Relaxed structures: Fm-3m NaCl(100) on Pnma CaZrO3(001)

6 cells of NaCl(100) on 2 of CaZrO3(001), with [011] along [010]; the film is strained by +1.9% and −2.1% in the plane and +0.3% along its normal. The learned potential PET-MAD placed the film on the substrate, for up to three pairs of terminations. DFT then relaxed up to 6 Å on each side of the interface, with the rest of the substrate held and the rest of the film rigid, and the same atoms of each slab alone.

The interface (28 Ca, 42 Cl, 42 Na, 84 O and 28 Zr atoms), relaxed in r2SCAN+rVV10:
224
Lattice="0 7.9986 0 -11.5311 0 0 0 0 51.2" pbc="T T F"
O -9.502 0.068 6.792
O -3.737 0.068 6.792
O -9.501 3.935 6.794
O -3.736 3.935 6.794
O -5.988 6.001 6.983
O -0.222 6.001 6.983
Ca -8.358 6.002 7.301
Ca -2.593 6.002 7.301
Ca -8.416 2.001 7.514
Ca -2.65 2.001 7.514
O -6.036 2.001 7.581
O -0.271 2.001 7.581
Zr -11.254 4.067 7.62
Zr -5.488 4.067 7.62
Zr -11.253 7.933 7.62
Zr -5.488 7.933 7.62
O -7.439 4.366 8.723
O -1.674 4.366 8.723
O -7.438 7.634 8.723
O -1.673 7.634 8.723
O -10.501 4.343 9.425
O -4.735 4.343 9.425
O -10.501 7.654 9.424
O -4.735 7.654 9.424
O -8.932 2 9.747
O -3.167 2 9.747
Ca -6.085 5.999 10.337
Ca -0.319 5.999 10.337
Zr -8.607 0.001 10.354
Zr -2.842 0.001 10.354
Zr -8.607 3.998 10.354
Zr -2.842 3.998 10.354
Ca -11.206 2 10.512
Ca -5.441 2 10.512
O -8.41 5.999 10.967
O -2.644 5.999 10.967
O -6.944 0.486 11.509
O -1.178 0.486 11.509
O -6.945 3.514 11.51
O -1.179 3.514 11.51
O -9.799 0.454 12.074
O -4.034 0.454 12.074
O -9.799 3.545 12.074
O -4.034 3.545 12.074
O -11.292 5.999 12.573
O -5.527 5.999 12.573
Ca -8.346 2 13.095
Ca -2.581 2 13.095
Zr -5.766 0 13.17
Zr 0 0 13.17
Zr -5.766 3.999 13.17
Zr 0 3.999 13.17
Ca -8.95 5.999 13.245
Ca -3.185 5.999 13.245
O -6.004 2 13.768
O -0.239 2 13.768
O -7.497 4.454 14.267
O -1.732 4.454 14.267
O -7.497 7.544 14.267
O -1.732 7.544 14.267
O -10.38 4.454 14.86
O -4.615 4.454 14.86
O -10.38 7.544 14.86
O -4.615 7.544 14.86
O -8.887 2 15.359
O -3.122 2 15.359
Ca -6.067 5.999 15.881
Ca -0.302 5.999 15.881
Zr -8.648 0 15.956
Zr -2.883 0 15.956
Ca -11.229 2 16.031
Ca -5.464 2 16.031
Zr -8.648 3.999 15.956
Zr -2.883 3.999 15.956
O -8.409 5.999 16.553
O -2.644 5.999 16.553
O -6.916 0.454 17.052
O -1.151 0.454 17.052
O -6.916 3.545 17.052
O -1.151 3.545 17.052
O -9.799 0.454 17.646
O -4.034 0.454 17.646
O -9.799 3.545 17.646
O -4.034 3.545 17.646
O -11.292 5.999 18.145
O -5.527 5.999 18.145
Zr -5.766 0 18.742
Zr 0 0 18.742
Ca -8.346 2 18.667
Ca -2.581 2 18.667
Zr -5.766 3.999 18.742
Zr 0 3.999 18.742
Ca -8.95 5.999 18.817
Ca -3.185 5.999 18.817
O -6.004 2 19.339
O -0.239 2 19.339
O -7.497 4.454 19.838
O -1.732 4.454 19.838
O -7.497 7.544 19.838
O -1.732 7.544 19.838
O -10.341 4.461 20.421
O -4.598 4.476 20.424
O -10.342 7.536 20.421
O -4.599 7.521 20.424
O -8.842 2 20.964
O -3.153 1.999 20.959
Ca -0.321 5.998 21.405
Ca -11.163 1.999 21.538
Ca -6.049 5.998 21.455
Ca -5.439 1.999 21.565
Zr -8.652 4.008 21.552
Zr -2.924 4.005 21.56
Zr -8.652 7.989 21.552
Zr -2.924 7.992 21.56
O -8.319 5.999 22.167
O -2.604 5.998 22.169
O -1.026 0.382 22.405
O -1.025 3.618 22.404
O -6.761 0.343 22.498
O -6.761 3.656 22.498
O -9.761 0.343 23.234
O -9.758 3.659 23.237
O -4.018 0.321 23.269
O -4.018 3.674 23.268
O -11.291 5.999 23.837
Zr -0.205 0.038 24.137
Zr -0.205 3.962 24.138
Zr -6.003 0.071 24.288
Zr -6.002 3.925 24.288
O -5.499 5.997 24.275
Ca -8.889 5.993 24.4
Ca -3.063 5.997 24.459
O -11.377 2 24.674
Ca -8.977 1.998 24.705
Ca -3.061 1.997 24.683
O -5.479 1.998 24.892
O -7.739 4.038 25.206
O -1.849 4.112 25.194
O -1.847 7.88 25.195
O -7.741 7.95 25.204
Cl -10.433 5.979 26.958
Na -1.073 4.005 27.413
Na -1.073 7.969 27.414
Cl -10.279 1.982 27.513
Na -8.351 4.027 27.494
Na -8.351 7.946 27.491
Cl -2.93 1.989 27.634
Cl -2.994 5.988 27.665
Cl -6.53 5.987 27.807
Cl -6.602 1.987 27.918
Na -4.781 0.024 27.958
Na -4.782 3.951 27.957
Na -10.444 1.984 30.316
Cl -0.857 3.996 30.322
Cl -0.857 7.973 30.322
Cl -8.588 4.021 30.444
Na -10.48 5.984 30.438
Cl -8.588 7.947 30.445
Na -2.764 1.986 30.473
Na -6.646 5.985 30.513
Na -2.788 5.985 30.457
Na -6.69 1.985 30.554
Cl -4.691 3.976 30.597
Cl -4.69 7.994 30.598
Cl -10.479 1.985 33.263
Cl -6.635 1.985 33.263
Cl -2.791 1.985 33.263
Na -8.557 3.985 33.263
Na -4.713 3.985 33.263
Na -0.869 3.985 33.263
Cl -10.479 5.984 33.263
Cl -6.635 5.984 33.263
Cl -2.791 5.984 33.263
Na -8.557 7.984 33.263
Na -4.713 7.984 33.263
Na -0.869 7.984 33.263
Na -10.479 1.985 36.046
Na -6.635 1.985 36.046
Na -2.791 1.985 36.046
Cl -8.557 3.985 36.046
Cl -4.713 3.985 36.046
Cl -0.869 3.985 36.046
Na -10.479 5.984 36.046
Na -6.635 5.984 36.046
Na -2.791 5.984 36.046
Cl -8.557 7.984 36.046
Cl -4.713 7.984 36.046
Cl -0.869 7.984 36.046
Cl -10.479 1.985 38.829
Cl -6.635 1.985 38.829
Cl -2.791 1.985 38.829
Na -8.557 3.985 38.829
Na -4.713 3.985 38.829
Na -0.869 3.985 38.829
Cl -10.479 5.984 38.829
Cl -6.635 5.984 38.829
Cl -2.791 5.984 38.829
Na -8.557 7.984 38.829
Na -4.713 7.984 38.829
Na -0.869 7.984 38.829
Na -10.467 1.989 41.629
Na -6.623 1.989 41.629
Na -2.78 1.989 41.629
Cl -8.554 3.983 41.599
Cl -4.71 3.983 41.599
Cl -0.866 3.983 41.599
Na -10.467 5.988 41.629
Na -6.623 5.988 41.629
Na -2.78 5.988 41.629
Cl -8.554 7.983 41.599
Cl -4.71 7.983 41.599
Cl -0.866 7.983 41.599
Na -8.553 3.983 44.339
Na -4.709 3.983 44.339
Na -0.865 3.983 44.339
Na -8.553 7.982 44.339
Na -4.709 7.982 44.339
Na -0.865 7.982 44.339
Cl -10.476 1.981 44.446
Cl -6.632 1.981 44.446
Cl -2.788 1.981 44.446
Cl -10.476 5.981 44.446
Cl -6.632 5.981 44.446
Cl -2.788 5.981 44.446

The strained slab of Fm-3m NaCl(100) alone (42 Cl and 42 Na atoms), relaxed in r2SCAN+rVV10:
84
Lattice="0 7.9986 0 -11.5311 0 0 0 0 30.24" pbc="T T F"
Cl -10.491 1.98 6.724
Cl -6.648 1.98 6.728
Cl -2.806 1.98 6.729
Cl -10.495 5.979 6.731
Cl -6.651 5.979 6.725
Cl -2.805 5.98 6.728
Na -8.574 3.983 6.831
Na -4.73 3.979 6.84
Na -0.886 3.979 6.832
Na -8.575 7.977 6.831
Na -4.729 7.981 6.841
Na -0.886 7.98 6.832
Na -10.493 1.981 9.525
Na -6.652 1.982 9.53
Na -2.803 1.982 9.531
Na -10.494 5.98 9.533
Na -6.651 5.981 9.531
Na -2.803 5.98 9.529
Cl -8.573 3.982 9.565
Cl -4.729 3.982 9.567
Cl -0.883 3.981 9.565
Cl -8.573 7.98 9.565
Cl -4.729 7.98 9.568
Cl -0.883 7.981 9.565
Cl -10.494 1.985 12.334
Cl -6.651 1.985 12.334
Cl -2.807 1.985 12.334
Na -8.572 3.984 12.334
Na -4.729 3.984 12.334
Na -0.885 3.984 12.334
Cl -10.494 5.984 12.334
Cl -6.651 5.984 12.334
Cl -2.807 5.984 12.334
Na -8.572 7.984 12.334
Na -4.729 7.984 12.334
Na -0.885 7.984 12.334
Na -10.494 1.985 15.117
Na -6.651 1.985 15.117
Na -2.807 1.985 15.117
Cl -8.572 3.984 15.117
Cl -4.729 3.984 15.117
Cl -0.885 3.984 15.117
Na -10.494 5.984 15.117
Na -6.651 5.984 15.117
Na -2.807 5.984 15.117
Cl -8.572 7.984 15.117
Cl -4.729 7.984 15.117
Cl -0.885 7.984 15.117
Cl -10.494 1.985 17.9
Cl -6.651 1.985 17.9
Cl -2.807 1.985 17.9
Na -8.572 3.984 17.9
Na -4.729 3.984 17.9
Na -0.885 3.984 17.9
Cl -10.494 5.984 17.9
Cl -6.651 5.984 17.9
Cl -2.807 5.984 17.9
Na -8.572 7.984 17.9
Na -4.729 7.984 17.9
Na -0.885 7.984 17.9
Na -10.483 1.989 20.7
Na -6.639 1.989 20.7
Na -2.796 1.989 20.7
Cl -8.569 3.983 20.669
Cl -4.726 3.983 20.669
Cl -0.882 3.983 20.669
Na -10.483 5.988 20.7
Na -6.639 5.988 20.7
Na -2.796 5.988 20.7
Cl -8.569 7.983 20.669
Cl -4.726 7.983 20.669
Cl -0.882 7.983 20.669
Na -8.569 3.982 23.409
Na -4.725 3.982 23.409
Na -0.881 3.982 23.409
Na -8.569 7.982 23.409
Na -4.725 7.982 23.409
Na -0.881 7.982 23.409
Cl -10.491 1.981 23.516
Cl -6.648 1.981 23.516
Cl -2.804 1.981 23.516
Cl -10.491 5.981 23.516
Cl -6.648 5.981 23.516
Cl -2.804 5.981 23.516
